Relaxed structures from a DFT study of these cases:
- bis(ethylcyclopentadienyl)ruthenium adsorbed on a full inhibitor layer of benzenethiol (bound by PhSH → C6H5S* + ½ H2; 5.4 per nm²) on bare Cu(111)
- the reaction [C6H5S]* + Ru(EtCp)2 → EtCp* + [C6H5S]Ru(EtCp) (Ru(EtCp)2 = bis(ethylcyclopentadienyl)ruthenium) at a full inhibitor layer of benzenethiol (bound by PhSH → C6H5S* + ½ H2; 5.4 per nm²) on bare Cu(111)
- the reaction Ru(EtCp)2 → Ru(EtCp)* + EtCp* (Ru(EtCp)2 = bis(ethylcyclopentadienyl)ruthenium) at a full inhibitor layer of benzenethiol (bound by PhSH → C6H5S* + ½ H2; 5.4 per nm²) on bare Cu(111)
- bis(ethylcyclopentadienyl)ruthenium adsorbed on a full inhibitor layer of benzenethiol (bound by PhSH → C6H5S* + ½ H2; 5.4 per nm²), less one molecule per cell, on bare Cu(111)
- the reaction Ru(EtCp)2 → C14H17Ru* + H* (by C-H scission; Ru(EtCp)2 = bis(ethylcyclopentadienyl)ruthenium) at a full inhibitor layer of benzenethiol (bound by PhSH → C6H5S* + ½ H2; 5.4 per nm²), less one molecule per cell, on bare Cu(111)
- the reaction [C6H5S]* + Ru(EtCp)2 → EtCp* + [C6H5S]Ru(EtCp) (Ru(EtCp)2 = bis(ethylcyclopentadienyl)ruthenium) at a full inhibitor layer of benzenethiol (bound by PhSH → C6H5S* + ½ H2; 5.4 per nm²), less one molecule per cell, on bare Cu(111)
- the reaction Ru(EtCp)2 → Ru(EtCp)* + EtCp* (Ru(EtCp)2 = bis(ethylcyclopentadienyl)ruthenium) at a full inhibitor layer of benzenethiol (bound by PhSH → C6H5S* + ½ H2; 5.4 per nm²), less one molecule per cell, on bare Cu(111)

They can include metastable forms and reference structures, such as a clean host or a free molecule. Learned potentials proposed many of the starting structures, and made any amorphous part.

A slab (C42Cu108H35S7), relaxed in r2SCAN+rVV10 with the first 54 atoms held:
192
Lattice="13.0813 0 0 -6.5407 11.3288 0 0 0 27.5" pbc="T T F"
Cu 2.907 0 6
Cu 7.267 0 6
Cu 11.628 0 6
Cu 0.727 1.259 6
Cu 5.087 1.259 6
Cu 9.448 1.259 6
Cu -1.454 2.518 6
Cu 2.907 2.518 6
Cu 7.267 2.518 6
Cu 0.727 3.776 6
Cu 5.087 3.776 6
Cu 9.448 3.776 6
Cu -1.454 5.035 6
Cu 2.907 5.035 6
Cu 7.267 5.035 6
Cu -3.634 6.294 6
Cu 0.727 6.294 6
Cu 5.087 6.294 6
Cu -1.454 7.553 6
Cu 2.907 7.553 6
Cu 7.267 7.553 6
Cu -3.634 8.811 6
Cu 0.727 8.811 6
Cu 5.087 8.811 6
Cu -5.814 10.07 6
Cu -1.453 10.07 6
Cu 2.907 10.07 6
Cu 1.454 0 8.055
Cu 5.814 0 8.055
Cu 10.174 0 8.055
Cu -0.727 1.259 8.055
Cu 3.634 1.259 8.055
Cu 7.994 1.259 8.055
Cu 1.454 2.518 8.055
Cu 5.814 2.518 8.055
Cu 10.174 2.518 8.055
Cu -0.727 3.776 8.055
Cu 3.634 3.776 8.055
Cu 7.994 3.776 8.055
Cu -2.907 5.035 8.055
Cu 1.454 5.035 8.055
Cu 5.814 5.035 8.055
Cu -0.727 6.294 8.055
Cu 3.634 6.294 8.055
Cu 7.994 6.294 8.055
Cu -2.907 7.553 8.055
Cu 1.454 7.553 8.055
Cu 5.814 7.553 8.055
Cu -5.087 8.811 8.055
Cu -0.727 8.811 8.055
Cu 3.634 8.811 8.055
Cu -2.907 10.07 8.055
Cu 1.454 10.07 8.055
Cu 5.814 10.07 8.055
Cu 6.524 1.236 10.125
Cu 10.887 1.245 10.088
Cu 2.191 1.257 10.098
Cu -0.021 2.515 10.137
Cu 4.353 2.51 10.118
Cu 8.715 2.484 10.098
Cu 10.891 3.742 10.103
Cu 2.174 3.773 10.107
Cu 6.541 3.761 10.092
Cu -0.002 5.022 10.082
Cu 4.359 5.016 10.141
Cu 8.721 5.032 10.11
Cu -2.187 6.281 10.087
Cu 2.169 6.276 10.121
Cu 6.528 6.268 10.117
Cu -0.02 7.538 10.149
Cu 4.347 7.538 10.111
Cu 8.721 7.534 10.09
Cu -2.197 8.782 10.106
Cu 2.172 8.787 10.112
Cu 6.525 8.793 10.081
Cu 4.342 10.043 10.12
Cu -4.358 10.07 10.106
Cu -0.003 10.051 10.079
Cu -2.191 11.326 10.094
Cu 2.178 11.31 10.137
Cu 6.535 11.323 10.063
Cu 0.723 1.221 12.089
Cu 7.3 2.436 12.115
Cu 2.867 2.554 12.141
Cu 9.441 3.779 12.106
Cu -1.477 4.996 12.071
Cu 7.326 5.093 12.149
Cu 7.271 7.569 12.092
Cu -3.705 8.846 12.134
Cu -1.48 10.038 12.068
Cu 7.253 10.073 12.094
Cu 0.67 11.324 12.138
Cu 5.127 11.308 12.085
Cu 5.094 1.218 12.171
Cu 9.469 1.194 12.182
Cu 11.653 2.467 12.228
Cu 0.681 3.728 12.155
Cu 5.091 3.745 12.159
Cu 2.959 5.004 12.182
Cu 0.66 6.286 12.156
Cu 5.124 6.256 12.182
Cu 9.454 6.271 12.172
Cu -1.453 7.527 12.197
Cu 2.86 7.516 12.154
Cu 0.688 8.763 12.158
Cu 5.159 8.837 12.173
Cu 2.983 10.028 12.167
Cu -3.681 11.267 12.182
S 6.791 3.734 13.832
S 3.593 1.21 13.873
S 1.426 4.93 13.898
S -2.926 7.521 13.93
S 4.341 7.475 13.897
S 1.405 10.032 13.855
S 10.308 2.218 14.037
H 5.354 11.02 14.274
H 0.505 2.257 14.669
H -1.661 5.002 14.723
H 0.085 7.655 14.932
H 4.813 4.827 15.043
H -2.094 10.053 15.129
C 11.567 0.024 15.26
C 10.814 1.186 15.399
H 6.694 1.32 15.399
C 7.222 3.404 15.521
C 1.213 4.125 15.472
C -2.718 6.712 15.499
C 1.13 9.446 15.511
C 3.898 0.763 15.566
C 0.748 2.815 15.569
C -2.038 5.501 15.611
C 4.293 6.844 15.563
C 0.457 8.251 15.758
H 7.813 5.435 15.912
C 4.61 5.519 15.85
C -2.242 10.799 15.903
C 7.003 2.132 16.049
H 5.971 9.709 16.246
H 3.414 2.732 16.272
C 7.647 4.452 16.336
H 3.682 8.74 16.359
C 5.379 10.607 16.376
H 2.154 11.131 16.356
H 1.906 5.857 16.537
H -3.757 8.283 16.535
C 3.716 1.73 16.551
C 1.532 4.846 16.622
C -3.223 7.347 16.636
C 3.971 7.727 16.592
C 1.624 10.212 16.565
C 10.418 1.599 16.674
C 0.618 2.232 16.819
H 9.835 2.504 16.784
H 0.296 1.204 16.89
H -1.313 4.002 16.947
C -1.845 4.94 16.865
C 0.281 7.835 17.071
C 4.669 5.104 17.174
C -2.043 10.482 17.24
H -0.244 6.91 17.264
C 7.16 1.93 17.413
H 4.943 4.079 17.394
H -1.722 9.483 17.501
C 4.968 11.006 17.646
C 7.798 4.232 17.698
C 10.762 0.842 17.787
H 6.962 0.95 17.824
C 3.912 1.395 17.883
C 1.367 4.26 17.87
C -3.008 6.783 17.887
C 4.03 7.299 17.911
C 1.446 9.78 17.871
C 0.911 2.952 17.973
C -2.315 5.582 18.005
C 0.776 8.59 18.129
C 4.295 0.107 18.232
C 7.543 2.979 18.243
C 4.401 5.991 18.208
H 8.09 5.056 18.335
H 5.238 10.414 18.513
H 3.763 2.152 18.645
H 3.782 7.997 18.702
H 1.845 10.378 18.684
H 10.439 1.17 18.77
H 1.611 4.834 18.757
H -3.386 7.287 18.769
H 0.798 2.483 18.944
H -2.146 5.14 18.981
H 0.635 8.248 19.148
H 4.463 5.66 19.238
H 7.642 2.819 19.311
H -2.088 11.175 19.273

A slab (C56Cu108H53RuS7), relaxed in r2SCAN+rVV10 with the first 54 atoms held:
225
Lattice="13.0813 0 0 -6.5407 11.3288 0 0 0 32.5" pbc="T T F"
Cu 2.907 0 6
Cu 7.267 0 6
Cu 11.628 0 6
Cu 0.727 1.259 6
Cu 5.087 1.259 6
Cu 9.448 1.259 6
Cu -1.454 2.518 6
Cu 2.907 2.518 6
Cu 7.267 2.518 6
Cu 0.727 3.776 6
Cu 5.087 3.776 6
Cu 9.448 3.776 6
Cu -1.454 5.035 6
Cu 2.907 5.035 6
Cu 7.267 5.035 6
Cu -3.634 6.294 6
Cu 0.727 6.294 6
Cu 5.087 6.294 6
Cu -1.454 7.553 6
Cu 2.907 7.553 6
Cu 7.267 7.553 6
Cu -3.634 8.811 6
Cu 0.727 8.811 6
Cu 5.087 8.811 6
Cu -5.814 10.07 6
Cu -1.453 10.07 6
Cu 2.907 10.07 6
Cu 1.454 0 8.056
Cu 5.814 0 8.056
Cu 10.174 0 8.056
Cu -0.727 1.259 8.056
Cu 3.634 1.259 8.056
Cu 7.994 1.259 8.056
Cu 1.454 2.518 8.056
Cu 5.814 2.518 8.056
Cu 10.174 2.518 8.056
Cu -0.727 3.776 8.056
Cu 3.634 3.776 8.056
Cu 7.994 3.776 8.056
Cu -2.907 5.035 8.056
Cu 1.454 5.035 8.056
Cu 5.814 5.035 8.056
Cu -0.727 6.294 8.056
Cu 3.634 6.294 8.056
Cu 7.994 6.294 8.056
Cu -2.907 7.553 8.056
Cu 1.454 7.553 8.056
Cu 5.814 7.553 8.056
Cu -5.087 8.811 8.056
Cu -0.727 8.811 8.056
Cu 3.634 8.811 8.056
Cu -2.907 10.07 8.056
Cu 1.454 10.07 8.056
Cu 5.814 10.07 8.056
Cu 2.188 1.249 10.098
Cu 6.527 1.238 10.113
Cu 10.907 1.234 10.076
Cu 0.004 2.505 10.121
Cu 4.349 2.512 10.095
Cu 8.723 2.49 10.088
Cu 10.89 3.746 10.099
Cu 2.174 3.782 10.095
Cu 6.534 3.757 10.082
Cu -0.007 5.023 10.083
Cu 4.349 5.029 10.129
Cu 8.718 5.027 10.129
Cu -2.191 6.283 10.095
Cu 2.165 6.284 10.117
Cu 6.525 6.274 10.115
Cu 4.352 7.548 10.109
Cu 8.72 7.524 10.085
Cu -2.214 8.784 10.111
Cu 2.17 8.79 10.116
Cu 6.534 8.816 10.107
Cu -0.008 10.044 10.082
Cu -4.386 10.072 10.135
Cu 4.354 10.052 10.136
Cu -2.194 11.318 10.081
Cu 2.173 11.296 10.113
Cu 6.555 11.288 10.119
Cu -0.023 7.545 10.158
Cu 7.193 -0.001 12.12
Cu 0.747 1.197 12.111
Cu 5.094 1.238 12.136
Cu 9.46 1.155 12.103
Cu 7.309 2.436 12.099
Cu -1.366 2.463 12.138
Cu 2.859 2.581 12.108
Cu 5.051 3.768 12.12
Cu 9.436 3.792 12.133
Cu -1.465 5.009 12.073
Cu 2.839 7.518 12.149
Cu 7.263 7.533 12.088
Cu -3.694 8.824 12.14
Cu -1.489 10.039 12.065
Cu 5.15 11.302 12.132
Cu 0.694 3.743 12.154
Cu 2.932 5.031 12.184
Cu 7.293 5.062 12.156
Cu 9.459 6.247 12.204
Cu 0.659 6.294 12.159
Cu 5.109 6.271 12.175
Cu -1.455 7.544 12.206
Cu 0.69 8.777 12.193
Cu 5.147 8.849 12.167
Cu 2.982 10.027 12.173
Cu -3.648 11.27 12.152
Cu -5.84 10.119 12.72
H 7.947 8.65 13.06
S 3.591 1.279 13.817
S 10.251 2.356 13.794
S 6.679 3.702 13.808
S 1.439 4.883 13.939
S 4.324 7.509 13.878
S 1.425 10.121 13.861
S -2.787 7.384 14.015
H 0.436 2.222 14.67
C -5.616 10.469 14.727
H -1.484 4.836 14.794
H -4.526 10.499 14.787
H 4.709 11.072 14.767
H 0.539 0.125 14.978
H -1.725 10.253 14.977
H 4.887 4.923 15.071
H 0.711 7.605 15.111
H 8.072 5.79 15.236
H 7.17 8.396 15.21
C 10.513 1.67 15.402
C 4.117 0.907 15.461
C 7.267 3.808 15.473
C 1.334 3.998 15.482
C 10.994 0.378 15.612
C 0.793 2.716 15.57
C -2.209 6.716 15.556
C 4.334 6.933 15.56
H 5.824 9.384 15.631
C 6.913 9.378 15.631
C 1.28 9.633 15.562
C -1.636 5.454 15.674
C -1.855 10.998 15.757
C 7.865 4.98 15.929
C 4.691 5.626 15.87
C 0.925 8.326 15.893
H 6.581 1.832 15.968
H 3.486 2.816 16.211
H 8.369 0.251 16.294
C 7.018 2.748 16.344
H 9.812 3.488 16.271
H 3.683 8.829 16.327
C 3.924 1.859 16.459
C 10.18 2.494 16.465
C 1.762 4.655 16.636
H 2.163 5.655 16.561
C 4.011 7.83 16.577
H -2.871 8.473 16.594
C 1.566 10.565 16.56
C -2.409 7.5 16.692
C 0.705 2.095 16.809
H 0.284 1.101 16.887
C -1.296 4.977 16.932
C 4.559 11.251 16.917
H -0.885 3.986 17.025
C 7.481 9.324 17.047
H 4.929 10.261 17.139
C -1.469 10.732 17.06
C 4.774 5.237 17.199
C 0.877 7.959 17.229
C 8.185 5.094 17.274
H -1.037 9.769 17.294
H -4.293 11.12 17.253
H 5.07 4.224 17.432
H 0.613 6.944 17.484
H 8.678 5.989 17.621
C -4.603 10.157 17.629
C 7.311 2.894 17.692
H 6.718 7.334 17.694
C 4.309 1.571 17.761
C 10.31 2.031 17.762
C 1.67 4.023 17.869
C -2.025 7.023 17.937
C 4.094 7.429 17.902
C 7.387 8.161 17.874
C 1.516 10.178 17.892
C 10.738 0.739 17.98
C 1.145 2.741 17.96
C 4.897 0.351 18.062
C -1.49 5.75 18.067
C 7.875 4.073 18.163
C 4.488 6.134 18.218
C 1.17 8.877 18.232
H 7.105 2.072 18.367
H 4.156 2.316 18.534
H 10.057 2.679 18.591
H 3.861 8.144 18.68
C -3.99 9.458 18.72
H 1.742 10.908 18.661
H 2.015 4.546 18.755
H -2.143 7.655 18.807
H 1.085 2.228 18.914
C -4.669 8.204 18.864
H 10.775 0.354 18.979
H -1.198 5.366 19.038
H 5.214 0.131 19.075
H 8.108 4.184 19.217
H 4.576 5.823 19.253
H 1.133 8.572 19.273
H -3.155 9.807 19.307
Ru 7.112 9.779 19.38
H 8.642 7.428 19.58
H 12.336 1.043 20.043
H 4.226 10.131 20.101
C 12.591 0.081 20.458
C 5.235 10.235 20.476
H 4.654 7.556 20.761
C 5.959 9.186 21.122
C -5.799 11.099 21.099
H 1.57 0.448 21.243
H 6.232 7.089 21.363
C 5.435 7.832 21.472
C 7.23 9.73 21.509
H -5.068 9.188 22.02
C 4.874 7.787 22.895
H 4.058 8.503 23.011
H 4.493 6.794 23.138
H 5.645 8.043 23.625

A slab (C56Cu108H53RuS7), relaxed in r2SCAN+rVV10 with the first 54 atoms held:
225
Lattice="13.0813 0 0 -6.5407 11.3288 0 0 0 32.5" pbc="T T F"
Cu 2.907 0 6
Cu 7.267 0 6
Cu 11.628 0 6
Cu 0.727 1.259 6
Cu 5.087 1.259 6
Cu 9.448 1.259 6
Cu -1.454 2.518 6
Cu 2.907 2.518 6
Cu 7.267 2.518 6
Cu 0.727 3.776 6
Cu 5.087 3.776 6
Cu 9.448 3.776 6
Cu -1.454 5.035 6
Cu 2.907 5.035 6
Cu 7.267 5.035 6
Cu -3.634 6.294 6
Cu 0.727 6.294 6
Cu 5.087 6.294 6
Cu -1.454 7.553 6
Cu 2.907 7.553 6
Cu 7.267 7.553 6
Cu -3.634 8.811 6
Cu 0.727 8.811 6
Cu 5.087 8.811 6
Cu -5.814 10.07 6
Cu -1.453 10.07 6
Cu 2.907 10.07 6
Cu 1.454 0 8.056
Cu 5.814 0 8.056
Cu 10.174 0 8.056
Cu -0.727 1.259 8.056
Cu 3.634 1.259 8.056
Cu 7.994 1.259 8.056
Cu 1.454 2.518 8.056
Cu 5.814 2.518 8.056
Cu 10.174 2.518 8.056
Cu -0.727 3.776 8.056
Cu 3.634 3.776 8.056
Cu 7.994 3.776 8.056
Cu -2.907 5.035 8.056
Cu 1.454 5.035 8.056
Cu 5.814 5.035 8.056
Cu -0.727 6.294 8.056
Cu 3.634 6.294 8.056
Cu 7.994 6.294 8.056
Cu -2.907 7.553 8.056
Cu 1.454 7.553 8.056
Cu 5.814 7.553 8.056
Cu -5.087 8.811 8.056
Cu -0.727 8.811 8.056
Cu 3.634 8.811 8.056
Cu -2.907 10.07 8.056
Cu 1.454 10.07 8.056
Cu 5.814 10.07 8.056
Cu 6.52 1.236 10.115
Cu 10.892 1.248 10.077
Cu 2.194 1.255 10.094
Cu -0.015 2.523 10.127
Cu 4.353 2.514 10.106
Cu 8.719 2.486 10.089
Cu 10.89 3.749 10.107
Cu 2.171 3.779 10.103
Cu 6.537 3.764 10.085
Cu -0.007 5.028 10.086
Cu 4.353 5.024 10.143
Cu 8.716 5.027 10.115
Cu -2.19 6.282 10.092
Cu 2.168 6.281 10.125
Cu 6.531 6.282 10.143
Cu 4.345 7.538 10.11
Cu 8.719 7.523 10.107
Cu -2.215 8.778 10.129
Cu 2.17 8.787 10.117
Cu 6.521 8.785 10.067
Cu -0.005 10.047 10.08
Cu 4.345 10.047 10.116
Cu -4.354 10.062 10.096
Cu -2.188 11.321 10.086
Cu 2.176 11.309 10.13
Cu 6.548 11.304 10.08
Cu -0.021 7.546 10.155
Cu 7.19 0 12.126
Cu 0.733 1.227 12.076
Cu 7.3 2.427 12.089
Cu 2.871 2.578 12.121
Cu 5.08 3.763 12.14
Cu 9.437 3.767 12.112
Cu -1.472 5.005 12.084
Cu 5.129 8.838 12.147
Cu -1.485 10.039 12.071
Cu 7.253 10.073 12.135
Cu -3.667 11.257 12.149
Cu 5.131 11.315 12.077
Cu 5.077 1.234 12.159
Cu 9.469 1.187 12.157
Cu -1.411 2.475 12.2
Cu 0.687 3.744 12.162
Cu 2.945 5.022 12.196
Cu 7.307 5.081 12.165
Cu 9.458 6.238 12.189
Cu 0.666 6.295 12.155
Cu 5.11 6.276 12.199
Cu -1.446 7.539 12.207
Cu 2.854 7.52 12.169
Cu 7.264 7.565 12.154
Cu -3.688 8.82 12.206
Cu 0.697 8.782 12.182
Cu 2.979 10.036 12.158
H 7.857 8.865 13.106
S 3.537 1.214 13.835
S 6.785 3.682 13.82
S 1.438 4.902 13.939
S 4.331 7.502 13.927
S 1.441 10.109 13.858
S 10.303 2.245 13.975
S -2.777 7.3 14.011
H 5.094 10.91 14.28
H 0.541 2.184 14.6
H -1.525 4.755 14.906
H 0.399 7.623 14.943
H 5.024 4.897 15.009
H -1.98 10.082 15.001
C 11.403 0.004 15.259
C 10.781 1.244 15.367
C 4.034 0.789 15.481
C 0.847 2.685 15.514
C 7.361 3.549 15.491
C 1.326 3.992 15.467
C 1.24 9.519 15.52
H 8.006 5.599 15.565
C -2.385 6.604 15.601
C 4.313 6.833 15.581
H 6.789 1.483 15.684
C -1.785 5.359 15.769
C 4.753 5.539 15.836
C 0.705 8.257 15.769
C -2.05 10.836 15.78
C 7.86 4.684 16.129
C 7.173 2.36 16.193
H 3.582 2.753 16.22
H 5.693 9.662 16.307
H 3.519 8.638 16.438
C 5.193 10.621 16.402
H 2.086 11.305 16.366
C 3.938 1.763 16.472
C 10.483 1.759 16.629
C 1.708 4.639 16.642
H 2.084 5.651 16.599
C 3.896 7.646 16.635
H -3.174 8.344 16.576
C 1.654 10.336 16.573
C 0.765 2.031 16.734
H 9.998 2.723 16.707
C -2.727 7.371 16.718
H 0.41 1.011 16.754
H 6.903 7.482 16.759
H -5.177 9.038 16.953
C -1.531 4.894 17.053
C 4.848 5.085 17.145
C 0.583 7.821 17.08
C -1.682 10.542 17.086
H -1.063 3.927 17.179
H 5.227 4.089 17.332
H 0.17 6.842 17.272
H -1.307 9.557 17.321
C 7.36 8.22 17.405
C 8.121 4.638 17.49
C 7.454 2.326 17.554
C 4.896 11.13 17.664
C 10.808 1.037 17.769
C 4.299 1.448 17.773
C 1.124 2.676 17.913
C 1.597 3.982 17.861
C 3.964 7.169 17.937
C 1.524 9.885 17.881
H 8.483 5.529 17.982
C -2.459 6.901 17.997
C 4.765 0.177 18.082
H 7.299 1.403 18.098
C 0.983 8.631 18.138
C 7.911 3.465 18.208
C -1.863 5.657 18.169
C 4.467 5.9 18.202
H 4.222 2.21 18.541
H -5.359 11.089 18.534
H 5.18 10.579 18.554
H 10.565 1.457 18.74
H 3.621 7.804 18.744
H 1.854 10.521 18.696
H 1.888 4.501 18.767
C 7.09 8.204 18.848
H 1.038 2.158 18.863
H -2.722 7.518 18.852
H 6.011 8.404 19.008
H -1.484 11.258 19.096
H -1.649 5.281 19.163
H 4.546 5.543 19.223
H 0.873 8.277 19.157
H 8.112 3.437 19.273
H 7.196 7.186 19.256
C -4.945 10.545 19.37
C -5.173 9.162 19.66
H 4.024 9.534 20.065
H 2.853 0.756 20.395
C -4.052 11.071 20.353
H 11.465 0.736 20.689
C -4.414 8.842 20.831
H 4.449 8.213 21.141
C 4.1 9.251 21.119
H -4.372 7.869 21.3
H 2.001 8.693 21.267
C -3.719 10.016 21.257
Ru -5.857 10.393 21.349
C 11.9 0.177 21.504
H 2.338 10.372 21.712
C 2.717 9.349 21.767
C 5.099 10.127 21.798
H -3.063 10.092 22.112
C -0.252 0.68 22.465
H 0.142 1.685 22.503
H 2.76 9.067 22.82
C 5.879 9.789 22.951
H 5.905 8.818 23.425
C 6.61 10.945 23.362
H -5.79 11.003 24.198

A slab (C42Cu108H35S7), relaxed in r2SCAN+rVV10 with the first 54 atoms held:
192
Lattice="13.0813 0 0 -6.5407 11.3288 0 0 0 27.5" pbc="T T F"
Cu 2.907 0 6
Cu 7.267 0 6
Cu 11.628 0 6
Cu 0.727 1.259 6
Cu 5.087 1.259 6
Cu 9.448 1.259 6
Cu -1.454 2.518 6
Cu 2.907 2.518 6
Cu 7.267 2.518 6
Cu 0.727 3.776 6
Cu 5.087 3.776 6
Cu 9.448 3.776 6
Cu -1.454 5.035 6
Cu 2.907 5.035 6
Cu 7.267 5.035 6
Cu -3.634 6.294 6
Cu 0.727 6.294 6
Cu 5.087 6.294 6
Cu -1.454 7.553 6
Cu 2.907 7.553 6
Cu 7.267 7.553 6
Cu -3.634 8.811 6
Cu 0.727 8.811 6
Cu 5.087 8.811 6
Cu -5.814 10.07 6
Cu -1.453 10.07 6
Cu 2.907 10.07 6
Cu 1.454 0 8.055
Cu 5.814 0 8.055
Cu 10.174 0 8.055
Cu -0.727 1.259 8.055
Cu 3.634 1.259 8.055
Cu 7.994 1.259 8.055
Cu 1.454 2.518 8.055
Cu 5.814 2.518 8.055
Cu 10.174 2.518 8.055
Cu -0.727 3.776 8.055
Cu 3.634 3.776 8.055
Cu 7.994 3.776 8.055
Cu -2.907 5.035 8.055
Cu 1.454 5.035 8.055
Cu 5.814 5.035 8.055
Cu -0.727 6.294 8.055
Cu 3.634 6.294 8.055
Cu 7.994 6.294 8.055
Cu -2.907 7.553 8.055
Cu 1.454 7.553 8.055
Cu 5.814 7.553 8.055
Cu -5.087 8.811 8.055
Cu -0.727 8.811 8.055
Cu 3.634 8.811 8.055
Cu -2.907 10.07 8.055
Cu 1.454 10.07 8.055
Cu 5.814 10.07 8.055
Cu 8.705 0.008 10.1
Cu 2.177 1.254 10.091
Cu 10.897 1.262 10.104
Cu 0.001 2.512 10.1
Cu 4.354 2.507 10.103
Cu 8.716 2.503 10.115
Cu 10.9 3.747 10.134
Cu 2.18 3.754 10.149
Cu 6.544 3.762 10.107
Cu 0.004 5.025 10.096
Cu 4.35 5.021 10.099
Cu 8.724 5.017 10.126
Cu -2.195 6.26 10.102
Cu 2.182 6.274 10.126
Cu 6.531 6.277 10.124
Cu -0.001 7.54 10.106
Cu 4.339 7.531 10.081
Cu 8.712 7.536 10.102
Cu -2.2 8.797 10.09
Cu 2.168 8.803 10.113
Cu 6.534 8.783 10.088
Cu -4.358 10.043 10.092
Cu -0.01 10.066 10.072
Cu 4.356 10.072 10.085
Cu -2.17 11.318 10.114
Cu 6.523 11.315 10.075
Cu 6.53 1.258 10.159
Cu 0.735 1.199 12.1
Cu 5.107 3.79 12.105
Cu -1.507 5.025 12.138
Cu 7.232 5.06 12.143
Cu 0.74 6.339 12.144
Cu 5.104 6.306 12.141
Cu -1.462 7.528 12.082
Cu 7.191 7.569 12.141
Cu 0.696 8.817 12.149
Cu 5.072 8.825 12.082
Cu -1.502 10.007 12.125
Cu 2.918 10.076 12.098
Cu 7.253 10.059 12.082
Cu -3.663 11.288 12.103
Cu 5.096 11.287 12.149
Cu 5.063 1.206 12.184
Cu 9.442 1.22 12.161
Cu 2.852 2.435 12.207
Cu -1.39 2.494 12.179
Cu 7.266 2.481 12.199
Cu 0.741 3.719 12.171
Cu 9.501 3.739 12.164
Cu 2.888 4.957 12.173
Cu 9.45 6.28 12.168
Cu 2.868 7.649 12.165
Cu -3.637 8.836 12.188
Cu 0.758 11.324 12.157
S 3.661 6.279 13.829
S 4.298 2.434 13.935
S 8.103 3.693 13.931
S -0.101 4.923 13.866
S -4.357 7.596 13.907
S -0.097 10.234 13.924
S 11.078 1.169 13.977
H 6.304 10.123 14.341
H 2.61 0.168 14.801
H 7.073 1.177 14.95
H 2.561 10.737 14.897
C 0.969 9.293 15.006
H 1.191 2.671 15.135
H -2.266 9.126 15.233
H -0.417 7.672 15.26
C 6.029 10.525 15.315
C 11.753 0.324 15.4
H 5.841 7.3 15.429
C 2.193 9.841 15.385
C 3.991 1.667 15.513
C 8.244 2.882 15.513
C -0.184 4.281 15.518
C 4.141 5.993 15.511
C -3.756 7.619 15.579
C 0.499 8.128 15.61
C 3.125 0.585 15.665
C 7.61 1.669 15.751
C 0.615 3.2 15.889
H 2.495 4.667 15.856
C -2.724 8.469 15.964
C 5.234 6.659 16.058
H -1.576 5.79 16.171
H 7.908 6.134 16.211
H 9.471 4.438 16.341
C 3.342 5.172 16.298
H 7.109 9.031 16.397
C 2.893 9.272 16.439
H 5.307 3.052 16.491
C 8.933 3.524 16.543
C -0.952 4.954 16.468
C 8.709 6.793 16.52
C 6.471 9.905 16.475
C 4.641 2.209 16.62
C 11.39 0.822 16.65
H 10.768 1.705 16.71
C 1.201 7.582 16.674
H 3.833 9.703 16.75
C 2.929 0.048 16.929
C 7.647 1.108 17.021
H -4.281 10.539 17.049
C 2.381 8.171 17.11
H 7.15 0.159 17.192
C 0.686 2.831 17.224
H 0.826 6.69 17.16
C -2.3 8.48 17.288
C 5.503 6.511 17.413
H 1.318 1.998 17.508
C 3.626 5.025 17.648
H -1.493 9.143 17.576
C 6.107 10.397 17.725
C 11.836 0.194 17.805
C 8.935 2.972 17.817
C -0.88 4.566 17.801
C 9.13 6.824 17.843
C 4.437 1.66 17.879
H 6.335 7.049 17.851
H 2.925 7.743 17.942
C 3.584 0.576 18.038
C 8.29 1.762 18.062
C -0.051 3.518 18.184
C 4.705 5.696 18.211
C -2.914 7.667 18.233
H 2.997 4.38 18.251
H -1.464 5.106 18.538
H 9.475 3.475 18.612
H 8.647 6.175 18.566
H 6.457 9.906 18.626
H 4.956 2.085 18.73
H 11.543 0.594 18.769
H 3.424 0.14 19.018
H 8.306 1.323 19.053
H 0.014 3.227 19.226
H 4.922 5.593 19.268
H -2.583 7.688 19.265
